Relaxed crystal structures

CsNa2I3 (Immm), relaxed in r2SCAN+rVV10:
{"group": "Immm", "cell": {"a": 4.824, "b": 6.341, "c": 16.286}, "sites": [["Cs", "2a", 0, 0, 0], ["Na", "4i", 0, 0, 0.3111], ["I", "2c", 0.5, 0.5, 0], ["I", "4j", 0.5, 0, 0.1909]]}

Tl2AgI3 (R-3), relaxed in r2SCAN+rVV10:
{"group": "R-3", "cell": {"a": 10.412, "c": 19.756}, "sites": [["Ag", "3a", 0, 0, 0], ["Ag", "6c", 0, 0, 0.1567], ["I", "6c", 0, 0, 0.2973], ["I", "3b", 0, 0, 0.5], ["I", "18f", 0.2478, 0.2446, 0.0896], ["Tl", "18f", 0.0404, 0.3012, 0.4093]]}

Ag2AuI3 (Cmc21), relaxed in r2SCAN+rVV10:
{"group": "Cmc2_1", "cell": {"a": 13.624, "b": 7.822, "c": 7.274}, "sites": [["Au", "4a", 0, 0.1689, 0], ["Ag", "8b", 0.1058, 0.8508, 0.1335], ["I", "4a", 0, 0.3725, 0.418], ["I", "8b", 0.1923, 0.8397, 0.4886]]}

AgI (P63cm), relaxed in r2SCAN+rVV10:
{"group": "P6_3cm", "cell": {"a": 7.75, "c": 7.562}, "sites": [["Ag", "6c", 0.2324, 0, 0], ["I", "6c", 0.3685, 0, 0.3436]]}

AgAu2I3 (Cmc21), relaxed in r2SCAN+rVV10:
{"group": "Cmc2_1", "cell": {"a": 13.931, "b": 7.554, "c": 7.406}, "sites": [["Ag", "4a", 0, 0.2965, 0.03], ["Au", "8b", 0.1063, 0.8138, 0.2184], ["I", "4a", 0, 0.3294, 0.4551], ["I", "8b", 0.1869, 0.8557, 0.5375]]}

AgAu2I3 (P-421m), relaxed in r2SCAN+rVV10:
{"group": "P-42_1m", "cell": {"a": 4.289, "c": 20.745}, "sites": [["Ag", "2a", 0, 0, 0], ["Au", "4e", 0.2501, 0.7501, 0.3313], ["I", "2c", 0, 0.5, 0.0935], ["I", "2c", 0, 0.5, 0.772], ["I", "2c", 0, 0.5, 0.4346]]}

AgAu2I3 (Cmc21), relaxed in r2SCAN+rVV10:
{"group": "Cmc2_1", "cell": {"a": 13.696, "b": 7.94, "c": 7.217}, "sites": [["Ag", "4a", 0, 0.154, 0.1], ["Au", "8b", 0.1094, 0.8802, 0.9369], ["I", "4a", 0, 0.3958, 0.4334], ["I", "8b", 0.1801, 0.8165, 0.3901]]}

AgAu2I3 (C2/m), relaxed in r2SCAN+rVV10:
{"group": "C2/m", "cell": {"a": 16.038, "b": 6.462, "c": 9.055, "beta": 126.13}, "sites": [["Ag", "4g", 0, 0.2477, 0], ["Au", "4i", 0.1533, 0, 0.9884], ["Au", "4i", 0.3383, 0, 0.9873], ["I", "4i", 0.1803, 0, 0.3003], ["I", "4i", 0.5202, 0, 0.2958], ["I", "4i", 0.1471, 0, 0.6923]]}

LiAu2I3 (C2/m), relaxed in r2SCAN+rVV10:
{"group": "C2/m", "cell": {"a": 18.534, "b": 6.249, "c": 9.175, "beta": 132.3}, "sites": [["Li", "4g", 0, 0.2504, 0], ["Au", "4i", 0.1657, 0, 0.9855], ["Au", "4i", 0.3269, 0, 0.9872], ["I", "4i", 0.1665, 0, 0.2692], ["I", "4i", 0.5149, 0, 0.2697], ["I", "4i", 0.1416, 0, 0.6704]]}

TlAu2I3 (C2/m), relaxed in r2SCAN+rVV10:
{"group": "C2/m", "cell": {"a": 21.125, "b": 6.179, "c": 10.172, "beta": 137.07}, "sites": [["Tl", "4i", 1.0174, 0, 0.195], ["Au", "4i", 0.1862, 0, 1.017], ["Au", "4i", 0.3186, 0, 0.9913], ["I", "4i", 0.2221, 0, 0.3211], ["I", "4i", 0.4976, 0, 0.2817], ["I", "4i", 0.1373, 0, 0.692]]}

KAu2I3 (C2/m), relaxed in r2SCAN+rVV10:
{"group": "C2/m", "cell": {"a": 24.547, "b": 5.698, "c": 11.351, "beta": 143.29}, "sites": [["K", "4i", 1.1041, 0, 0.3643], ["Au", "4i", 0.1938, 0, 1.0546], ["Au", "4i", 0.3017, 0, 0.9363], ["I", "4i", 0.2514, 0, 0.3717], ["I", "4i", 0.4659, 0, 0.1329], ["I", "4i", 0.1358, 0, 0.7349]]}
